Relaxed structures from a DFT study of octafluorocyclobutane adsorbed on bare MgO(100)

They can include metastable forms and reference structures, such as a clean host or a free molecule. Learned potentials proposed many of the starting structures, and made any amorphous part.

A slab (C4F8Mg48O48), relaxed in r2SCAN+rVV10 with the first 32 atoms held:
108
Lattice="11.8655 0 0 0 11.8655 0 0 0 25" pbc="T T F"
O 1.464 1.476 5
O 4.431 1.476 5
O 7.397 1.476 5
O 10.364 1.476 5
Mg 2.948 2.96 5.04
Mg 5.915 2.96 5.04
Mg 8.881 2.96 5.04
Mg 11.847 2.96 5.04
O 1.464 4.442 5
O 4.431 4.442 5
O 7.397 4.442 5
O 10.364 4.442 5
Mg 2.948 5.926 5.04
Mg 5.915 5.926 5.04
Mg 8.881 5.926 5.04
Mg 11.847 5.926 5.04
O 1.464 7.408 5
O 4.431 7.408 5
O 7.397 7.408 5
O 10.364 7.408 5
Mg 2.948 8.892 5.04
Mg 5.915 8.892 5.04
Mg 8.881 8.892 5.04
Mg 11.847 8.892 5.04
O 1.464 10.375 5
O 4.431 10.375 5
O 7.397 10.375 5
O 10.364 10.375 5
Mg 2.948 11.859 5.04
Mg 5.915 11.859 5.04
Mg 8.881 11.859 5.04
Mg 11.847 11.859 5.04
Mg 1.464 1.476 7.12
Mg 4.431 1.477 7.119
Mg 7.398 1.476 7.12
Mg 10.364 1.476 7.122
O 2.948 2.96 7.121
O 5.914 2.96 7.121
O 8.88 2.96 7.12
O 11.848 2.96 7.12
Mg 1.465 4.443 7.12
Mg 4.431 4.443 7.12
Mg 7.397 4.443 7.12
Mg 10.364 4.443 7.12
O 2.948 5.925 7.121
O 5.914 5.925 7.121
O 8.88 5.925 7.12
O 11.847 5.925 7.12
Mg 1.464 7.409 7.12
Mg 4.431 7.408 7.119
Mg 7.398 7.409 7.12
Mg 10.364 7.409 7.122
O 2.949 8.891 7.119
O 5.913 8.891 7.119
O 8.881 8.892 7.122
O 11.846 8.892 7.123
Mg 1.464 10.375 7.121
Mg 4.431 10.375 7.118
Mg 7.398 10.375 7.121
Mg 10.364 10.375 7.126
O 2.949 11.86 7.119
O 5.913 11.86 7.119
O 8.881 11.859 7.122
O 11.846 11.859 7.123
O 1.466 1.478 9.242
O 4.431 1.476 9.241
O 7.396 1.477 9.242
O 10.364 1.479 9.239
Mg 2.948 2.959 9.2
Mg 5.914 2.959 9.2
Mg 8.881 2.96 9.2
Mg 11.846 2.96 9.2
O 1.465 4.443 9.242
O 4.431 4.443 9.242
O 7.397 4.443 9.242
O 10.364 4.443 9.242
Mg 2.948 5.926 9.2
Mg 5.914 5.926 9.2
Mg 8.881 5.925 9.2
Mg 11.846 5.925 9.2
O 1.466 7.408 9.242
O 4.431 7.409 9.241
O 7.396 7.408 9.242
O 10.364 7.406 9.239
Mg 2.948 8.893 9.196
Mg 5.914 8.893 9.196
Mg 8.876 8.887 9.205
Mg 11.851 8.887 9.206
O 1.47 10.376 9.232
O 4.431 10.375 9.241
O 7.392 10.375 9.232
Mg 2.948 11.858 9.196
Mg 5.914 11.858 9.196
Mg 8.877 11.864 9.206
Mg 11.851 11.864 9.205
O 10.364 10.375 9.256
F 9.012 9.284 11.724
F 11.697 9.274 11.705
F 9.025 11.491 11.697
F 11.709 11.48 11.723
C 9.573 10.391 12.229
C 11.147 10.376 12.231
C 9.572 10.409 13.804
C 11.143 10.364 13.806
F 11.648 9.246 14.331
F 9.066 11.529 14.322
F 8.995 9.341 14.357
F 11.718 11.435 14.356
